Relaxed surfaces of NiTi2Te4 (C2/m)

Miller indices refer to the conventional cell with roughly a = 13.7 Å, b = 7.9 Å, c = 6.9 Å, beta = 89.7°. A slab's termination, or an adsorbate's site, needn't be the most stable one. Unless it was free, the lattice is the bulk crystal's, which may come from another functional.

A (001) slab (4 Ni, 16 Te and 8 Ti atoms), relaxed in RPBE:
28
Lattice="7.818 0 0 3.8245 6.8187 0 0 0 25.3594" pbc="T T F"
Te 5.048 2.956 6.121
Te 10.76 6.302 6.091
Te 8.964 3 6.156
Te 7.001 6.351 6.156
Ni 1.129 0.661 7.192
Ti 3.202 1.875 7.914
Ti 6.918 2.006 7.919
Ti 5.134 5.053 7.919
Ti 8.85 5.183 7.924
Ni 10.924 6.398 8.644
Te 5.052 0.708 9.681
Te 1.293 0.757 9.747
Te 3.089 4.06 9.681
Te 7.006 4.103 9.717
Te 4.67 2.735 15.642
Te 10.383 6.081 15.612
Te 8.587 2.778 15.678
Te 6.624 6.13 15.678
Ni 0.752 0.44 16.715
Ti 2.825 1.655 17.435
Ti 6.541 1.785 17.44
Ti 4.757 4.832 17.44
Ti 8.474 4.963 17.445
Ni 10.547 6.177 18.167
Te 4.674 0.487 19.203
Te 2.711 3.838 19.203
Te 6.628 3.882 19.239
Te 0.916 0.536 19.269

A (001) slab with H added as an adsorbate (1 H, 4 Ni, 16 Te and 8 Ti atoms), relaxed in RPBE with the first 14 atoms held:
29
Lattice="7.818 0 0 3.8245 6.8187 0 0 0 25.3594" pbc="T T F"
Te 10.76 6.302 4.841
Te 5.048 2.956 4.871
Te 8.964 3 4.906
Te 7.001 6.351 4.906
Ni 1.129 0.661 5.942
Ti 3.202 1.875 6.664
Ti 6.918 2.006 6.669
Ti 5.134 5.053 6.669
Ti 8.85 5.183 6.674
Ni 10.924 6.398 7.394
Te 5.052 0.708 8.431
Te 3.089 4.06 8.431
Te 1.293 0.757 8.497
Te 7.006 4.103 8.467
Te 4.37 3.119 14.083
Te 8.274 3.204 14.208
Te 6.278 6.523 14.174
Te 10.058 6.556 14.218
Ni 8.288 0.863 15.299
Ti 2.554 2.095 15.893
Ti 4.453 5.168 15.862
Ti 6.214 2.187 15.97
Ti 8.141 5.434 15.968
Ni 10.405 6.524 16.839
H 3.788 5.895 17.616
Te 4.404 0.886 17.722
Te 10.032 4.144 17.739
Te 6.228 4.384 17.736
Te 8.351 1.34 17.827

A (001) slab with H added as an adsorbate (1 H, 4 Ni, 16 Te and 8 Ti atoms), relaxed in RPBE with the first 14 atoms held:
29
Lattice="7.818 0 0 3.8245 6.8187 0 0 0 25.3594" pbc="T T F"
Te 10.76 6.302 4.841
Te 5.048 2.956 4.871
Te 8.964 3 4.906
Te 7.001 6.351 4.906
Ni 1.129 0.661 5.942
Ti 3.202 1.875 6.664
Ti 6.918 2.006 6.669
Ti 5.134 5.053 6.669
Ti 8.85 5.183 6.674
Ni 10.924 6.398 7.394
Te 5.052 0.708 8.431
Te 3.089 4.06 8.431
Te 1.293 0.757 8.497
Te 7.006 4.103 8.467
Te 4.418 3.058 14.015
Te 10.101 6.493 14.032
Te 8.311 3.139 14.125
Te 6.34 6.499 14.071
Ni 0.5 0.803 15.181
Ti 4.449 5.141 15.75
Ti 2.599 2.021 15.823
Ti 8.208 5.355 15.837
Ti 6.277 2.188 15.923
Ni 10.317 6.519 16.595
Te 4.436 0.864 17.63
H 7.324 2.439 17.577
Te 2.421 4.185 17.598
Te 0.655 0.908 17.728
Te 6.266 4.443 17.666

A (001) slab with H added as an adsorbate (1 H, 4 Ni, 16 Te and 8 Ti atoms), relaxed in RPBE with the first 14 atoms held:
29
Lattice="7.818 0 0 3.8245 6.8187 0 0 0 25.3594" pbc="T T F"
Te 10.76 6.302 4.841
Te 5.048 2.956 4.871
Te 8.964 3 4.906
Te 7.001 6.351 4.906
Ni 1.129 0.661 5.942
Ti 3.202 1.875 6.664
Ti 6.918 2.006 6.669
Ti 5.134 5.053 6.669
Ti 8.85 5.183 6.674
Ni 10.924 6.398 7.394
Te 5.052 0.708 8.431
Te 3.089 4.06 8.431
Te 1.293 0.757 8.497
Te 7.006 4.103 8.467
Te 4.609 2.699 14.035
Te 8.439 2.708 14.13
Te 6.49 6.036 14.13
Te 10.275 6.018 14.196
Ni 0.642 0.376 15.246
Ti 2.763 1.618 15.736
Ti 6.405 1.723 15.909
Ti 4.636 4.744 15.909
Ti 8.331 4.879 15.916
Ni 10.448 6.119 16.874
Te 4.461 0.441 17.632
Te 2.567 3.675 17.632
Te 6.499 3.806 17.714
Te 0.892 0.522 17.753
H 10.64 6.232 18.326

A (001) slab (4 Ni, 16 Te and 8 Ti atoms), relaxed in RPBE with the first 14 atoms held:
28
Lattice="7.818 0 0 3.8245 6.8187 0 0 0 25.3594" pbc="T T F"
Te 10.76 6.302 4.841
Te 5.048 2.956 4.871
Te 8.964 3 4.906
Te 7.001 6.351 4.906
Ni 1.129 0.661 5.942
Ti 3.202 1.875 6.664
Ti 6.918 2.006 6.669
Ti 5.134 5.053 6.669
Ti 8.85 5.183 6.674
Ni 10.924 6.398 7.394
Te 5.052 0.708 8.431
Te 3.089 4.06 8.431
Te 1.293 0.757 8.497
Te 7.006 4.103 8.467
Te 2.353 0.007 14.046
Te 4.224 3.431 14.011
Te 8.14 3.474 14.047
Te 9.933 6.778 13.979
Ni 8.121 1.133 15.081
Ti 2.375 2.35 15.803
Ti 6.096 2.482 15.811
Ti 4.31 5.525 15.806
Ti 8.029 5.662 15.813
Ni 6.278 0.055 16.536
Te 4.227 1.183 17.57
Te 8.285 1.24 17.637
Te 10.084 4.535 17.571
Te 6.18 4.582 17.605

A (001) slab with CO added as an adsorbate (1 C, 4 Ni, 1 O, 16 Te and 8 Ti atoms), relaxed in RPBE with the first 14 atoms held:
30
Lattice="7.818 0 0 3.8245 6.8187 0 0 0 25.3594" pbc="T T F"
Te 10.76 6.302 4.841
Te 5.048 2.956 4.871
Te 8.964 3 4.906
Te 7.001 6.351 4.906
Ni 1.129 0.661 5.942
Ti 3.202 1.875 6.664
Ti 6.918 2.006 6.669
Ti 5.134 5.053 6.669
Ti 8.85 5.183 6.674
Ni 10.924 6.398 7.394
Te 5.052 0.708 8.431
Te 3.089 4.06 8.431
Te 1.293 0.757 8.497
Te 7.006 4.103 8.467
Te 4.293 2.514 13.688
Te 8.066 2.571 13.747
Te 6.188 5.777 13.747
Te 9.941 5.822 13.78
Ni 0.352 0.206 14.669
Ti 2.409 1.411 15.241
Ti 6.054 1.279 15.59
Ti 4.078 4.654 15.59
Ti 8.123 4.757 15.622
Te 0.34 0.199 17.202
Te 4.021 0.248 17.226
Te 2.183 3.386 17.226
Te 6.108 3.577 17.217
Ni 9.904 5.801 17.843
C 9.933 5.818 19.637
O 9.948 5.826 20.793

A (001) slab with CO added as an adsorbate (1 C, 4 Ni, 1 O, 16 Te and 8 Ti atoms), relaxed in RPBE with the first 14 atoms held:
30
Lattice="7.818 0 0 3.8245 6.8187 0 0 0 25.3594" pbc="T T F"
Te 10.76 6.302 4.841
Te 5.048 2.956 4.871
Te 8.964 3 4.906
Te 7.001 6.351 4.906
Ni 1.129 0.661 5.942
Ti 3.202 1.875 6.664
Ti 6.918 2.006 6.669
Ti 5.134 5.053 6.669
Ti 8.85 5.183 6.674
Ni 10.924 6.398 7.394
Te 5.052 0.708 8.431
Te 3.089 4.06 8.431
Te 1.293 0.757 8.497
Te 7.006 4.103 8.467
Te 4.82 2.334 14.035
Te 10.532 5.678 14.004
Te 8.739 2.376 14.071
Te 6.776 5.727 14.072
Ni 0.901 0.037 15.105
Ti 2.974 1.25 15.828
Ti 6.69 1.382 15.829
Ti 4.911 4.429 15.835
Ti 8.629 4.56 15.838
Ni 10.701 5.775 16.56
Te 4.827 0.084 17.594
Te 2.863 3.435 17.595
Te 6.781 3.475 17.629
Te 1.072 0.128 17.661
O 8.067 2.277 21.946
C 8.345 1.398 22.617
